Relaxed structures from a DFT study of these cases:
- a 2-atom Ti cluster on a free monolayer of MoS2, with one top S in 16 missing
- a single Ti adatom on a free monolayer of MoS2, with one top S in 16 missing
- a 3-atom Ti cluster on a free monolayer of MoS2, with one top S in 16 missing
- a 4-atom Ti cluster on a free monolayer of MoS2, with one top S in 16 missing
- a 5-atom Ti cluster on a free monolayer of MoS2, with one top S in 16 missing
- a 6-atom Ti cluster on a free monolayer of MoS2, with one top S in 16 missing

They can include metastable forms and reference structures, such as a clean host or a free molecule. Learned potentials proposed many of the starting structures, and made any amorphous part.

A slab (Mo16S31Ti4, net moment 4 μB), relaxed in PBEsol with the first atom held:
51
Lattice="12.6927 0 0 -6.3464 10.9922 0 0 0 21.7" pbc="T T F"
S 1.587 0.916 2.052
S 4.81 0.822 2.149
S 1.572 6.283 2.133
S -3.069 8.978 2.054
S 7.971 0.82 2.21
S 11.103 0.786 2.217
S -0.016 3.55 2.176
S 9.516 3.54 2.235
S 3.208 3.574 2.152
S 6.389 3.562 2.209
S -1.588 6.273 2.177
S 4.792 6.316 2.189
S 7.925 6.293 2.218
S 6.334 9.032 2.152
S 0.043 9.052 2.154
S 3.209 9.053 2.189
Mo -4.664 10.012 3.459
Mo 0.015 1.703 3.705
Mo 3.196 1.722 3.672
Mo 6.368 1.722 3.746
Mo -1.581 4.462 3.748
Mo 1.593 4.461 3.7
Mo 4.78 4.462 3.73
Mo -3.171 7.222 3.707
Mo 0.006 7.21 3.701
Mo 3.147 7.191 3.684
Mo -1.567 9.968 3.674
Mo 1.599 9.97 3.732
Mo 9.539 1.711 3.786
Mo 7.943 4.475 3.785
Mo 6.37 7.258 3.754
Mo 4.815 9.948 3.753
S 1.602 0.735 5.185
S 4.754 0.792 5.242
S 3.175 3.53 5.245
S 1.572 6.281 5.246
S 4.713 6.324 5.246
S -0.011 9.046 5.246
S 3.179 8.98 5.246
S -3.223 9.081 5.185
S 7.941 0.788 5.306
S 0.027 3.536 5.259
S 6.345 3.552 5.305
S 9.544 3.556 5.325
S -1.578 6.316 5.261
S 11.193 0.719 5.353
S 7.912 6.401 5.352
Ti 7.095 9.485 5.811
Ti 6.155 7.286 6.87
Ti 4.726 9.756 6.873
Ti 6.773 9.277 8.265

A slab (Mo16S31Ti4, net moment 4 μB), relaxed in rev-vdW-DF2 with the first atom held:
51
Lattice="12.6927 0 0 -6.3464 10.9922 0 0 0 21.7" pbc="T T F"
S 1.587 0.916 2.052
S 4.805 0.832 2.146
S 1.575 6.297 2.135
S -3.08 8.996 2.054
S 6.337 9.047 2.146
S 7.966 0.83 2.203
S 11.104 0.796 2.21
S -0.015 3.561 2.174
S 3.203 3.586 2.151
S 6.383 3.572 2.203
S 9.517 3.553 2.227
S -1.589 6.287 2.175
S 4.788 6.328 2.187
S 7.923 6.308 2.211
S 0.04 9.062 2.152
S 3.207 9.063 2.187
Mo -4.673 10.019 3.49
Mo 0.014 1.712 3.72
Mo 3.193 1.732 3.689
Mo 1.593 4.473 3.72
Mo 4.779 4.473 3.745
Mo -3.175 7.236 3.723
Mo 0.005 7.223 3.72
Mo 3.149 7.205 3.705
Mo -1.571 9.979 3.691
Mo 1.597 9.982 3.747
Mo 6.365 1.734 3.76
Mo 9.536 1.723 3.796
Mo -1.583 4.473 3.764
Mo 7.941 4.486 3.795
Mo 6.368 7.276 3.771
Mo 4.818 9.958 3.769
S 1.598 0.753 5.23
S -3.22 9.088 5.23
S 4.753 0.803 5.279
S 7.94 0.802 5.34
S 0.024 3.546 5.296
S 3.175 3.542 5.283
S 6.345 3.564 5.339
S -1.582 6.328 5.297
S 1.571 6.294 5.286
S 4.718 6.334 5.283
S 3.178 8.999 5.284
S -0.013 9.059 5.284
S 11.183 0.737 5.386
S 9.54 3.567 5.358
S 7.911 6.403 5.385
Ti 7.072 9.485 5.859
Ti 6.155 7.287 6.951
Ti 4.715 9.774 6.954
Ti 6.786 9.295 8.349

A slab (Mo16S31Ti5, net moment 4 μB), relaxed in r2SCAN+rVV10 with the first atom held:
52
Lattice="12.6927 0 0 -6.3464 10.9922 0 0 0 21.7" pbc="T T F"
S 1.587 0.916 2.052
S 7.942 0.954 2.041
S 11.122 0.962 2.019
S 0 3.686 2.041
S 4.644 6.423 2.013
S 8.026 6.412 1.99
S 3.148 9.148 2.035
S -3.194 9.175 2.043
S -0.039 9.191 2.035
S 6.332 9.191 1.971
S 4.76 0.957 2.066
S 3.182 3.65 2.052
S 6.36 3.69 2.064
S 9.53 3.691 2.072
S -1.562 6.43 2.055
S 1.614 6.427 2.068
Mo 6.321 7.325 3.408
Mo 1.582 10.08 3.531
Mo 4.759 10.071 3.549
Mo 0.017 1.849 3.594
Mo 3.16 1.834 3.63
Mo 6.356 1.846 3.616
Mo 9.55 1.841 3.608
Mo -1.556 4.599 3.619
Mo 1.601 4.56 3.598
Mo 4.744 4.587 3.602
Mo 7.939 4.624 3.614
Mo -3.14 7.383 3.598
Mo 0.043 7.359 3.561
Mo 3.134 7.4 3.617
Mo -4.808 10.047 3.597
Mo -1.646 10.118 3.587
S 11.163 0.914 5.129
S 7.875 6.563 5.11
S 0.007 9.209 5.146
S 1.536 0.866 5.167
S 7.958 0.891 5.17
S 4.756 0.952 5.214
S 0.015 3.664 5.165
S 3.179 3.669 5.175
S 6.354 3.696 5.16
S 9.531 3.691 5.161
S -1.536 6.467 5.193
S 4.762 6.473 5.234
S -3.271 9.174 5.232
S 1.631 6.292 5.329
Ti 5.99 8.687 5.436
S 3.565 9.338 5.611
Ti 1.551 9.891 6.648
Ti 3.028 7.422 6.714
Ti 0.19 7.551 6.654
Ti -1.489 10.026 6.717

A slab (Mo16S31Ti5, net moment 2 μB), relaxed in r2SCAN+rVV10 with the first atom held:
52
Lattice="12.6927 0 0 -6.3464 10.9922 0 0 0 21.7" pbc="T T F"
S 1.587 0.916 2.052
S 11.17 1.117 1.894
S 8.142 6.359 1.89
S 7.938 0.952 1.983
S 3.182 3.632 2.048
S 6.382 3.641 1.983
S 0.099 3.732 2.042
S 9.62 3.715 1.966
S 4.77 6.345 1.967
S -1.471 6.455 2.043
S -0.016 9.176 2.042
S 3.127 9.19 1.971
S 4.74 0.9 2.051
S 1.69 6.462 2.09
S -3.169 9.153 2.052
S 6.298 9.129 2.178
Mo 6.503 7.048 3.429
Mo 4.601 10.343 3.433
Mo 9.546 1.912 3.519
Mo 8.022 4.553 3.517
Mo 3.177 1.816 3.626
Mo 6.363 1.835 3.562
Mo 0.024 1.893 3.583
Mo 4.799 4.531 3.559
Mo -1.51 4.617 3.581
Mo 1.679 4.611 3.628
Mo -3.106 7.309 3.58
Mo 0.083 7.387 3.623
Mo 3.34 7.413 3.565
Mo -4.759 10.073 3.594
Mo -1.588 10.078 3.621
Mo 1.568 10.125 3.555
Ti 5.657 8.758 4.916
S 7.961 0.975 5.099
S 11.096 1.022 5.13
S 6.419 3.651 5.098
S 9.571 3.69 5.107
S 8.022 6.341 5.126
S -1.504 6.434 5.149
S 1.534 0.881 5.181
S 4.787 0.923 5.158
S 0.06 3.716 5.152
S 3.235 3.655 5.172
S 4.945 6.296 5.248
S 1.773 6.514 5.187
S -3.219 9.125 5.171
S 0.029 9.209 5.171
S 3.165 9.372 5.25
Ti 3.66 7.605 6.645
Ti -5.205 9.807 6.559
Ti 6.397 7.349 6.786
Ti 4.803 10.103 6.784

A slab (Mo16S31Ti5, net moment 2 μB), relaxed in r2SCAN+rVV10 with the first atom held:
52
Lattice="12.6927 0 0 -6.3464 10.9922 0 0 0 21.7" pbc="T T F"
S 1.587 0.916 2.052
S 11.104 1.05 1.832
S 7.807 0.938 1.934
S 3.146 8.983 1.896
S 9.486 3.797 1.998
S -3.211 9.055 2.036
S 6.348 9.13 1.958
S 6.287 3.631 2.147
S -0.007 3.732 2.074
S 4.723 6.33 2.113
S -1.594 6.45 2.146
S 7.874 6.407 2.117
S -0.057 9.165 2.144
S 4.68 0.944 2.15
S 3.109 3.622 2.211
S 1.516 6.379 2.158
Mo 4.726 10.189 3.316
Mo 9.481 1.851 3.376
Mo 1.734 10.127 3.423
Mo -0.084 1.85 3.522
Mo -4.819 10.059 3.539
Mo -1.6 4.562 3.628
Mo 3.151 7.254 3.636
Mo 6.266 7.374 3.622
Mo -1.734 10.07 3.626
Mo 3.091 1.766 3.738
Mo 6.322 1.766 3.675
Mo 4.725 4.544 3.724
Mo 1.519 4.564 3.744
Mo 7.885 4.567 3.656
Mo -3.235 7.31 3.673
Mo -0.036 7.375 3.733
S 3.393 9.186 5.014
S 1.286 0.788 5.219
S 8.268 0.847 5.215
S 6.339 3.607 5.231
S 9.518 3.565 5.151
S -1.633 6.337 5.246
S 4.755 6.457 5.234
S 7.829 6.45 5.206
S -3.352 9.159 5.232
S 4.775 0.852 5.319
S -0.133 3.532 5.251
S 3.113 3.623 5.285
S 1.56 6.459 5.263
Ti 5.96 9.871 5.419
Ti 0.193 10.142 5.429
Ti 10.885 1.482 5.569
Ti -1.284 8.429 6.236
Ti 2.656 10.332 6.957
S 11.231 0.012 7.42
S 0.59 9.171 7.548

A slab (Mo16S31Ti5, net moment 2 μB), relaxed in r2SCAN+rVV10 with the first atom held:
52
Lattice="12.6927 0 0 -6.3464 10.9922 0 0 0 21.7" pbc="T T F"
S 1.587 0.916 2.052
S 4.708 6.35 2.029
S 8.063 6.319 2.042
S 6.38 9.101 1.986
S 4.775 0.859 2.119
S 7.952 0.87 2.125
S 11.138 0.874 2.107
S 0.007 3.624 2.116
S 3.195 3.6 2.091
S 6.379 3.612 2.114
S 9.562 3.611 2.139
S 1.573 6.348 2.108
S -3.114 9.073 2.065
S -0.007 9.111 2.139
S 3.199 9.127 2.079
S -1.51 6.372 2.172
Mo 6.406 7.251 3.471
Mo -4.738 10.012 3.534
Mo 4.759 4.532 3.632
Mo 3.141 7.298 3.595
Mo 1.599 10.002 3.63
Mo 4.87 9.997 3.613
Mo 0.028 1.786 3.658
Mo 3.177 1.774 3.655
Mo 6.345 1.778 3.675
Mo 9.554 1.77 3.679
Mo -1.539 4.521 3.707
Mo 1.618 4.497 3.659
Mo 7.962 4.534 3.671
Mo -3.135 7.298 3.662
Mo 0.092 7.314 3.691
Mo -1.629 10.037 3.68
S 4.826 6.475 5.148
S 1.561 0.783 5.18
S 7.959 0.84 5.235
S 11.162 0.82 5.223
S 4.745 0.882 5.227
S 0.046 3.592 5.238
S 3.208 3.599 5.218
S 6.344 3.633 5.204
S 9.539 3.61 5.238
S 7.92 6.434 5.205
S 3.296 9.164 5.19
S -1.509 6.39 5.278
S -3.305 9.1 5.26
S 1.677 6.235 5.395
S -0.119 9.197 5.435
Ti 6.785 8.708 5.549
Ti 3.213 7.506 6.696
Ti 1.696 9.812 6.705
Ti 0.346 7.434 6.788
Ti 4.69 9.967 6.849

A slab (Mo16S31Ti5, net moment 6 μB), relaxed in r2SCAN+rVV10 with the first atom held:
52
Lattice="12.6927 0 0 -6.3464 10.9922 0 0 0 21.7" pbc="T T F"
S 1.587 0.916 2.052
S 6.387 3.654 1.941
S 4.702 6.393 1.897
S 8.057 6.409 1.904
S 4.762 0.919 2.016
S 7.954 0.934 1.997
S 0.043 3.703 2.018
S 3.155 3.656 1.992
S 9.58 3.672 1.986
S -1.526 6.459 2.034
S 1.608 6.463 2.05
S -0.01 9.188 2.047
S 6.345 9.206 2.035
S 11.155 0.898 2.064
S -3.186 9.199 2.055
S 3.196 9.212 2.057
Mo 6.37 7.26 3.355
Mo 6.364 1.858 3.546
Mo 4.793 4.563 3.478
Mo 7.955 4.59 3.499
Mo 3.239 7.372 3.532
Mo 3.201 1.843 3.576
Mo 0.035 1.885 3.585
Mo 9.53 1.854 3.558
Mo -1.548 4.613 3.568
Mo 1.63 4.613 3.584
Mo -3.143 7.357 3.561
Mo 0.034 7.383 3.616
Mo -4.781 10.076 3.617
Mo -1.594 10.116 3.604
Mo 1.565 10.134 3.583
Mo 4.78 10.052 3.641
S 4.785 0.96 5.137
S 7.933 0.982 5.12
S 11.141 0.978 5.122
S 0.033 3.722 5.134
S 3.238 3.696 5.103
S 6.37 3.696 5.071
S 9.524 3.7 5.09
S -1.565 6.437 5.131
S 4.859 6.399 5.078
S 7.943 6.44 5.051
S 1.582 0.95 5.162
S 1.697 6.473 5.174
S -3.234 9.166 5.2
S -0.007 9.213 5.163
S 3.129 9.375 5.284
Ti 6.408 8.186 5.784
Ti 3.732 7.613 6.619
Ti -5.022 10.128 6.74
Ti 4.788 10.21 6.783
Ti 5.707 8.586 8.321

A slab (Mo16S31Ti5), relaxed in r2SCAN+rVV10 with the first atom held:
52
Lattice="12.6927 0 0 -6.3464 10.9922 0 0 0 21.7" pbc="T T F"
S 1.587 0.916 2.052
S 11.107 1.034 1.842
S 7.818 0.935 1.931
S 3.155 8.984 1.9
S 9.499 3.786 2.009
S -3.197 9.053 2.037
S 6.358 9.125 1.962
S 4.679 0.938 2.135
S 6.302 3.631 2.148
S 0.003 3.727 2.078
S 4.739 6.33 2.116
S 7.888 6.401 2.122
S -0.045 9.153 2.132
S 3.123 3.619 2.209
S -1.577 6.448 2.155
S 1.529 6.374 2.164
Mo 4.737 10.177 3.33
Mo 9.49 1.837 3.386
Mo 1.73 10.123 3.418
Mo -0.084 1.846 3.528
Mo -4.81 10.056 3.538
Mo -1.588 4.557 3.634
Mo 3.164 7.256 3.636
Mo 6.281 7.372 3.628
Mo -1.709 10.07 3.617
Mo 6.315 1.748 3.656
Mo 3.101 1.76 3.732
Mo 4.736 4.542 3.722
Mo 1.53 4.556 3.743
Mo 7.903 4.565 3.664
Mo -3.223 7.308 3.676
Mo -0.018 7.382 3.74
S 3.376 9.187 5.015
S 1.299 0.788 5.215
S 8.3 0.824 5.247
S 6.349 3.588 5.22
S 9.531 3.556 5.157
S 7.843 6.449 5.213
S 4.766 6.454 5.237
S -3.34 9.162 5.221
S 4.79 0.841 5.319
S -0.122 3.531 5.252
S 3.127 3.617 5.283
S -1.619 6.335 5.253
S 1.577 6.454 5.262
Ti 5.997 9.852 5.418
Ti 0.22 10.142 5.448
Ti 10.887 1.452 5.571
Ti -1.274 8.437 6.218
Ti 2.685 10.307 7.009
S 4.921 10.978 7.426
S 0.588 9.152 7.562

A slab (Mo16S31Ti5, net moment 2 μB), relaxed in PBEsol with the first atom held:
52
Lattice="12.6927 0 0 -6.3464 10.9922 0 0 0 21.7" pbc="T T F"
S 1.587 0.916 2.052
S 4.696 6.355 2.048
S 6.358 9.114 1.999
S 4.772 0.867 2.129
S 7.937 0.877 2.142
S 11.117 0.877 2.115
S -0.013 3.634 2.096
S 3.198 3.606 2.09
S 6.369 3.613 2.137
S 8.043 6.322 2.058
S 1.557 6.358 2.093
S -3.138 9.083 2.077
S -0.025 9.12 2.146
S 3.184 9.128 2.097
S 9.542 3.61 2.155
S -1.535 6.377 2.167
Mo 6.382 7.264 3.478
Mo -4.763 10.028 3.539
Mo 0.031 1.799 3.635
Mo 3.167 1.782 3.65
Mo 1.601 4.5 3.629
Mo 4.749 4.539 3.641
Mo 3.123 7.287 3.6
Mo 1.578 10.013 3.641
Mo 4.854 9.995 3.621
Mo 6.338 1.778 3.692
Mo 9.531 1.767 3.69
Mo -1.549 4.53 3.695
Mo 7.947 4.545 3.682
Mo -3.156 7.304 3.662
Mo 0.07 7.311 3.679
Mo -1.645 10.043 3.68
S 1.549 0.799 5.168
S 11.185 0.831 5.19
S 4.727 0.885 5.225
S 0.04 3.603 5.21
S 3.184 3.61 5.199
S 6.333 3.638 5.207
S 9.533 3.619 5.228
S 4.807 6.481 5.16
S 7.892 6.46 5.19
S -3.327 9.111 5.236
S 3.28 9.133 5.184
S 7.949 0.826 5.252
S 1.646 6.228 5.336
S -1.523 6.406 5.261
S -0.117 9.203 5.379
Ti 6.665 8.744 5.569
Ti 3.097 7.449 6.649
Ti 0.337 7.456 6.724
Ti 1.712 9.757 6.696
Ti 4.694 10.026 6.729

A slab (Mo16S31Ti5, net moment 2 μB), relaxed in rev-vdW-DF2 with the first atom held:
52
Lattice="12.6927 0 0 -6.3464 10.9922 0 0 0 21.7" pbc="T T F"
S 1.587 0.916 2.052
S 6.358 9.111 2.008
S 4.77 0.868 2.134
S 11.113 0.874 2.117
S -0.012 3.636 2.1
S 3.194 3.608 2.098
S 6.366 3.613 2.143
S 8.03 6.327 2.065
S 1.559 6.365 2.113
S 4.698 6.361 2.063
S -3.136 9.085 2.077
S 3.184 9.126 2.118
S 7.934 0.87 2.151
S 9.537 3.61 2.158
S -1.536 6.38 2.173
S -0.017 9.12 2.162
Mo 6.382 7.272 3.519
Mo 3.125 7.288 3.642
Mo -4.761 10.028 3.561
Mo 0.028 1.798 3.654
Mo 3.164 1.781 3.676
Mo 6.335 1.777 3.717
Mo 9.528 1.767 3.713
Mo -1.554 4.529 3.716
Mo 1.598 4.502 3.66
Mo 4.747 4.539 3.668
Mo 7.944 4.545 3.706
Mo -3.16 7.306 3.683
Mo 0.065 7.312 3.715
Mo -1.645 10.045 3.705
Mo 1.581 10.012 3.681
Mo 4.86 9.998 3.652
S 1.542 0.797 5.213
S 11.182 0.843 5.235
S 3.182 3.608 5.247
S 4.811 6.47 5.215
S 7.897 6.456 5.245
S 7.947 0.837 5.304
S 4.723 0.886 5.271
S 0.032 3.599 5.254
S 6.331 3.637 5.254
S 9.53 3.62 5.272
S -1.541 6.4 5.305
S -3.322 9.112 5.284
S 3.292 9.136 5.252
S 1.638 6.221 5.403
S -0.122 9.206 5.44
Ti 6.703 8.772 5.618
Ti 3.086 7.447 6.739
Ti 0.335 7.457 6.813
Ti 1.71 9.761 6.778
Ti 4.729 10.042 6.811

A slab (Mo16S31Ti5, net moment 6 μB), relaxed in PBEsol with the first atom held:
52
Lattice="12.6927 0 0 -6.3464 10.9922 0 0 0 21.7" pbc="T T F"
S 1.587 0.916 2.052
S 6.388 3.643 1.941
S 4.692 6.381 1.889
S 8.064 6.398 1.895
S 4.758 0.912 2.02
S 7.951 0.933 1.995
S 3.15 3.647 1.994
S 0.045 3.704 2.02
S 9.583 3.668 1.986
S -1.521 6.454 2.036
S -0.018 9.182 2.049
S 6.345 9.206 2.025
S 11.154 0.892 2.062
S 1.611 6.464 2.057
S -3.187 9.197 2.051
S 3.2 9.215 2.052
Mo 6.369 7.249 3.327
Mo 9.529 1.85 3.549
Mo 6.361 1.851 3.541
Mo 4.791 4.555 3.468
Mo 7.956 4.586 3.49
Mo -3.144 7.351 3.549
Mo 3.247 7.374 3.528
Mo 3.197 1.835 3.573
Mo 0.032 1.882 3.577
Mo -1.548 4.609 3.562
Mo 1.631 4.612 3.581
Mo 0.036 7.379 3.613
Mo -4.782 10.075 3.601
Mo -1.599 10.109 3.6
Mo 1.562 10.128 3.569
Mo 4.786 10.053 3.629
S 4.869 6.391 5.04
S 7.934 6.443 5.023
S 1.57 0.939 5.148
S 4.782 0.954 5.127
S 7.935 0.972 5.104
S 11.14 0.972 5.108
S 0.032 3.719 5.12
S 3.241 3.693 5.089
S 6.371 3.693 5.054
S 9.521 3.696 5.074
S -1.568 6.433 5.115
S -0.004 9.211 5.148
S 1.709 6.473 5.156
S -3.249 9.152 5.178
S 3.129 9.356 5.235
Ti 6.375 8.162 5.761
Ti 3.753 7.615 6.574
Ti -5.063 10.082 6.647
Ti 4.783 10.2 6.732
Ti 5.698 8.564 8.241

A slab (Mo16S31Ti5, net moment 6 μB), relaxed in rev-vdW-DF2 with the first atom held:
52
Lattice="12.6927 0 0 -6.3464 10.9922 0 0 0 21.7" pbc="T T F"
S 1.587 0.916 2.052
S 4.692 6.39 1.903
S 8.046 6.405 1.906
S 4.761 0.92 2.025
S 7.947 0.933 2.007
S 0.035 3.704 2.022
S 3.15 3.652 2
S 6.38 3.653 1.956
S 9.568 3.674 1.997
S -1.534 6.454 2.037
S -0.015 9.185 2.049
S 3.195 9.215 2.046
S 6.35 9.201 2.013
S 11.147 0.907 2.055
S 1.603 6.462 2.053
S -3.187 9.201 2.053
Mo 6.36 7.264 3.364
Mo 4.784 4.564 3.502
Mo 7.945 4.598 3.524
Mo 3.195 1.837 3.595
Mo 0.027 1.879 3.595
Mo 6.359 1.856 3.572
Mo 9.527 1.852 3.575
Mo -1.557 4.611 3.586
Mo 1.622 4.613 3.601
Mo -3.152 7.358 3.572
Mo 0.027 7.38 3.629
Mo 3.23 7.379 3.553
Mo -4.79 10.074 3.622
Mo -1.596 10.114 3.62
Mo 1.564 10.12 3.595
Mo 4.795 10.058 3.63
S 3.228 3.692 5.135
S 6.364 3.697 5.109
S 9.515 3.7 5.122
S 4.854 6.398 5.102
S 7.929 6.464 5.082
S 1.567 0.942 5.189
S 4.778 0.955 5.172
S 7.935 0.967 5.151
S 11.139 0.968 5.15
S 0.025 3.716 5.162
S -1.575 6.437 5.157
S 1.68 6.469 5.193
S -3.245 9.16 5.217
S -0.005 9.207 5.192
S 3.167 9.315 5.242
Ti 6.331 8.183 5.824
Ti 3.753 7.605 6.711
Ti -5.072 10.081 6.723
Ti 4.78 10.197 6.819
Ti 5.713 8.558 8.375

A slab (Mo16S31Ti6, net moment 2 μB), relaxed in r2SCAN+rVV10 with the first atom held:
53
Lattice="12.6927 0 0 -6.3464 10.9922 0 0 0 21.7" pbc="T T F"
S 1.587 0.916 2.052
S 4.686 6.381 1.893
S 8.065 6.403 1.916
S 11.144 0.916 2.022
S 3.197 3.645 1.989
S 6.367 3.634 1.988
S 0.03 3.712 2.007
S 9.562 3.67 2.024
S 1.586 6.445 2.02
S 3.192 9.182 2.04
S 6.388 9.18 1.967
S 4.801 0.897 2.056
S 7.968 0.91 2.066
S -1.545 6.42 2.073
S -3.147 9.176 2.08
S 0.03 9.178 2.094
Mo 6.361 7.252 3.33
Mo -0.009 1.899 3.53
Mo 4.787 4.589 3.526
Mo 7.923 4.606 3.527
Mo 3.221 1.849 3.58
Mo 6.376 1.854 3.603
Mo 9.575 1.862 3.565
Mo -1.554 4.548 3.575
Mo 1.651 4.602 3.559
Mo -3.162 7.334 3.592
Mo 0.045 7.336 3.629
Mo 3.207 7.339 3.55
Mo -4.793 10.049 3.598
Mo 4.842 10.031 3.568
Mo -1.565 10.09 3.645
Mo 1.639 10.083 3.638
S 3.238 3.691 5.118
S 6.353 3.707 5.111
S 1.657 6.417 5.136
S 4.838 6.476 5.058
S 7.881 6.47 5.079
S 4.783 0.945 5.169
S 8.002 0.949 5.188
S 11.161 0.885 5.168
S 1.597 0.978 5.183
S -1.564 6.383 5.177
S 3.304 9.138 5.192
S -3.255 9.165 5.212
S 0.037 9.169 5.191
S 0.151 3.734 5.272
S 9.394 3.761 5.293
Ti 6.394 8.466 5.605
Ti -0.121 1.847 6.663
Ti 9.79 1.978 6.665
Ti -1.561 4.333 6.672
Ti 4.99 10.196 6.714
Ti -5.034 10.266 6.726

A slab (Mo16S31Ti6, net moment 2 μB), relaxed in r2SCAN+rVV10 with the first atom held:
53
Lattice="12.6927 0 0 -6.3464 10.9922 0 0 0 21.7" pbc="T T F"
S 1.587 0.916 2.052
S -3.096 8.978 2.022
S 6.371 9.041 2.003
S 4.787 0.804 2.103
S 7.986 0.786 2.128
S 11.157 0.829 2.093
S 6.372 3.534 2.131
S -1.509 6.253 2.11
S 1.638 6.264 2.135
S 4.788 6.299 2.13
S 7.948 6.28 2.098
S 0.051 9.029 2.094
S 3.179 8.981 2.072
S 9.571 3.502 2.162
S -0.009 3.573 2.197
S 3.194 3.565 2.153
Mo -4.729 10.002 3.47
Mo 7.99 4.444 3.642
Mo -3.113 7.14 3.59
Mo 6.372 7.294 3.642
Mo -1.548 9.934 3.619
Mo 4.803 9.947 3.562
Mo 9.585 1.635 3.703
Mo 0.002 1.705 3.692
Mo 3.198 1.709 3.671
Mo 6.387 1.683 3.672
Mo -1.624 4.503 3.714
Mo 1.612 4.477 3.727
Mo 4.792 4.473 3.695
Mo 0.067 7.213 3.669
Mo 3.213 7.207 3.688
Mo 1.634 9.934 3.662
S -3.263 9.037 5.113
S 1.575 0.715 5.222
S 7.961 0.743 5.236
S 4.785 0.753 5.199
S 6.37 3.532 5.23
S 7.882 6.322 5.207
S 3.287 9.038 5.204
S 0.031 9.05 5.217
S 11.227 0.646 5.294
S 3.207 3.531 5.251
S -0.032 3.579 5.306
S 1.632 6.312 5.258
S 4.845 6.346 5.259
S -1.482 6.405 5.393
S 9.546 3.363 5.47
Ti 6.541 9.605 5.58
Ti 8.011 4.58 6.723
Ti -3.321 7.205 6.69
Ti -1.915 4.708 6.855
Ti 6.567 7.058 6.951
Ti 8.848 5.819 8.746

A slab (Mo16S31Ti6, net moment 2 μB), relaxed in r2SCAN+rVV10 with the first atom held:
53
Lattice="12.6927 0 0 -6.3464 10.9922 0 0 0 21.7" pbc="T T F"
S 1.587 0.916 2.052
S 4.694 6.391 1.889
S 8.071 6.412 1.907
S 11.146 0.919 2.025
S 3.199 3.649 1.98
S 6.372 3.64 1.977
S 0.031 3.705 2.014
S 9.566 3.677 2.015
S 1.591 6.448 2.02
S 3.196 9.189 2.04
S 6.391 9.192 1.969
S 4.799 0.895 2.051
S 7.976 0.91 2.064
S -1.541 6.424 2.071
S -3.142 9.184 2.078
S 0.033 9.183 2.093
Mo 6.372 7.258 3.326
Mo -0.009 1.886 3.539
Mo 4.791 4.592 3.517
Mo 7.927 4.614 3.514
Mo 3.209 7.344 3.548
Mo 3.221 1.861 3.57
Mo 6.379 1.859 3.591
Mo 9.578 1.873 3.563
Mo -1.557 4.556 3.575
Mo 1.661 4.601 3.552
Mo -3.16 7.34 3.585
Mo 0.05 7.34 3.626
Mo 4.839 10.04 3.567
Mo -4.789 10.052 3.602
Mo -1.56 10.092 3.644
Mo 1.644 10.082 3.637
S 4.84 6.468 5.047
S 3.243 3.697 5.113
S 6.36 3.709 5.098
S 1.662 6.418 5.131
S 7.886 6.48 5.076
S 11.151 0.881 5.184
S 1.605 0.983 5.179
S 4.787 0.954 5.159
S 8.002 0.957 5.176
S -1.559 6.392 5.176
S 3.312 9.144 5.194
S -3.25 9.165 5.212
S 0.043 9.169 5.192
S 0.143 3.736 5.261
S 9.402 3.765 5.268
Ti 6.367 8.463 5.598
Ti -0.102 1.853 6.656
Ti 9.777 2 6.672
Ti -1.569 4.335 6.671
Ti -5.047 10.245 6.713
Ti 4.998 10.228 6.753

A slab (Mo16S31Ti6, net moment 4 μB), relaxed in r2SCAN+rVV10 with the first atom held:
53
Lattice="12.6927 0 0 -6.3464 10.9922 0 0 0 21.7" pbc="T T F"
S 1.587 0.916 2.052
S 7.965 6.319 2.015
S -3.096 9.077 2.019
S 6.346 9.107 2.049
S 4.748 0.848 2.131
S 7.918 0.815 2.126
S 11.15 0.835 2.146
S 0.005 3.6 2.107
S 3.189 3.607 2.124
S 6.347 3.576 2.1
S 9.499 3.583 2.068
S 4.7 6.341 2.068
S -1.54 6.356 2.072
S 1.606 6.328 2.158
S 0.047 9.096 2.152
S 3.227 9.087 2.193
Mo 6.364 7.239 3.526
Mo -4.713 10.007 3.518
Mo 0.076 1.781 3.637
Mo 3.117 1.789 3.631
Mo 9.482 1.78 3.644
Mo -1.629 4.53 3.62
Mo 7.925 4.524 3.635
Mo -3.167 7.249 3.587
Mo 6.344 1.775 3.684
Mo 1.597 4.458 3.662
Mo 4.802 4.531 3.657
Mo 0 7.246 3.688
Mo 3.211 7.233 3.707
Mo -1.593 9.992 3.668
Mo 1.622 10.018 3.724
Mo 4.884 9.988 3.706
S 4.695 0.851 5.229
S 7.934 0.868 5.247
S 11.091 0.932 5.229
S 6.37 3.613 5.219
S 9.493 3.615 5.19
S -1.624 6.344 5.191
S 4.853 6.402 5.211
S 7.92 6.411 5.189
S -3.206 9.037 5.181
S 0.004 9.087 5.238
S -0.128 3.641 5.307
S 1.591 6.287 5.269
S 3.293 9.081 5.288
S 3.3 3.581 5.364
S 1.373 0.407 5.494
Ti 7.046 8.768 5.649
Ti 2.834 1.743 6.694
Ti 5.123 10.135 6.718
Ti 0.034 1.843 6.773
Ti 1.575 4.181 6.756
Ti -5.28 10.621 7.748
